Relaxed structures from a DFT study of gaseous CoO(OH)2; name: dihydroxooxocobalt

They can include metastable forms and fragments. An ion may have rearranged or come apart. Learned potentials proposed many of the starting structures.

The neutral form of CoO(OH)2 (1 Co, 2 H and 3 O atoms, quartet), relaxed in ωB97X-D3(BJ):
6
pbc="F F F"
Co -0.002 0.112 -0.049
O -0.033 -1.348 0.547
O 0.864 0.037 -1.545
H 1.253 -0.767 -1.896
O -0.843 1.138 1.062
H -1.239 0.829 1.881

The cation of CoO(OH)2 (1 Co, 2 H and 3 O atoms, charge +1, triplet), relaxed in ωB97X-D3(BJ):
6
pbc="F F F"
Co -0.327 0.399 0.535
O 0.596 -1.228 -0.107
O 0.934 -1.23 -1.364
H 1.375 -2.097 -1.519
O -1.136 1.649 1.385
H -1.442 2.507 1.07

The anion of CoO(OH)2 (1 Co, 2 H and 3 O atoms, charge -1, quintet), relaxed in ωB97X-D3(BJ):
6
pbc="F F F"
Co -0.002 -0.155 0.062
O 0.018 -1.691 0.698
O 0.807 0.218 -1.58
H 1.195 -0.575 -1.955
O -0.825 1.253 0.971
H -1.193 0.949 1.804
